Relaxed crystal structures

CaGeO3 (I41/a), relaxed in HSE06:
{"group": "I4_1/a", "origin": 2, "cell": {"a": 12.535, "c": 12.375}, "sites": [["Ca", "8c", 0, 0, 0], ["Ca", "8e", 0, 0.25, 0.3732], ["Ca", "16f", 0.1244, 0.0041, 0.2471], ["Ge", "4a", 0, 0.25, 0.125], ["Ge", "4b", 0, 0.25, 0.625], ["Ge", "8d", 0, 0, 0.5], ["Ge", "16f", 0.1266, 0.0153, 0.7425], ["O", "16f", 0.0304, 0.066, 0.8287], ["O", "16f", 0.0393, 0.1469, 0.5346], ["O", "16f", 0.0427, 0.458, 0.361], ["O", "16f", 0.0671, 0.3331, 0.0331], ["O", "16f", 0.1388, 0.4739, 0.5559], ["O", "16f", 0.1721, 0.0385, 0.0491]]}

Ca3Ga2O6 (I4/mmm), relaxed in HSE06:
{"group": "I4/mmm", "cell": {"a": 3.767, "c": 18.997}, "sites": [["Ca", "2a", 0, 0, 0], ["Ca", "4e", 0, 0, 0.1823], ["Ga", "4e", 0, 0, 0.3973], ["O", "4e", 0, 0, 0.2998], ["O", "8g", 0, 0.5, 0.0818]]}

CaYGaO4 (Pnma), relaxed in HSE06:
{"group": "Pnma", "cell": {"a": 11.356, "b": 6.557, "c": 5.284}, "sites": [["Ca", "4a", 0, 0, 0], ["Y", "4c", 0.2223, 0.25, 0.4982], ["Ga", "4c", 0.4031, 0.25, 0.9417], ["O", "4c", 0.0524, 0.25, 0.7057], ["O", "4c", 0.399, 0.25, 0.2834], ["O", "8d", 0.17, 0.5324, 0.2725]]}

Ca3Ga2O6 (P21/c), relaxed in HSE06:
{"group": "P2_1/c", "cell": {"a": 6.488, "b": 4.44, "c": 10.681, "beta": 88.98}, "sites": [["Ca", "2a", 0, 0, 0], ["Ca", "4e", 0.4005, 0.4956, 0.8568], ["Ga", "4e", 0.1448, 0.0316, 0.7034], ["O", "4e", 0.3536, -0.0075, 0.8148], ["O", "4e", 0.2228, 0.9823, 0.5406], ["O", "4e", 0.105, 0.4619, 0.7137]]}

Ca3Ga2O6 (Pc), relaxed in HSE06:
{"group": "Pc", "cell": {"a": 6.489, "b": 9.652, "c": 10.397, "beta": 90.72}, "sites": [["Ca", "2a", -0.0028, 0.1146, -0.0169], ["Ca", "2a", 0, 0.3518, 0.5], ["Ca", "2a", 0.2573, 0.3734, 0.1432], ["Ca", "2a", 0.5256, 0.1221, 0.638], ["Ca", "2a", 0.796, 0.1382, 0.2787], ["Ca", "2a", 0.7915, 0.3866, 0.7944], ["Ga", "2a", 0.2508, 0.097, 0.3371], ["Ga", "2a", 0.2475, 0.3991, 0.8525], ["Ga", "2a", 0.5407, 0.1487, 0.9322], ["Ga", "2a", 0.5458, 0.3478, 0.4339], ["O", "2a", 0.0351, 0.1213, 0.448], ["O", "2a", 0.0388, 0.364, 0.966], ["O", "2a", 0.1367, 0.4045, 0.6917], ["O", "2a", 0.1454, 0.1561, 0.1824], ["O", "2a", 0.3034, 0.0946, 0.842], ["O", "2a", 0.2946, 0.4075, 0.373], ["O", "2a", 0.4985, 0.155, 0.408], ["O", "2a", 0.4876, 0.3404, 0.9331], ["O", "2a", 0.6498, 0.342, 0.5979], ["O", "2a", 0.6505, 0.0904, 0.0845], ["O", "2a", 0.7489, 0.1259, 0.8135], ["O", "2a", 0.7649, 0.3789, 0.329]]}
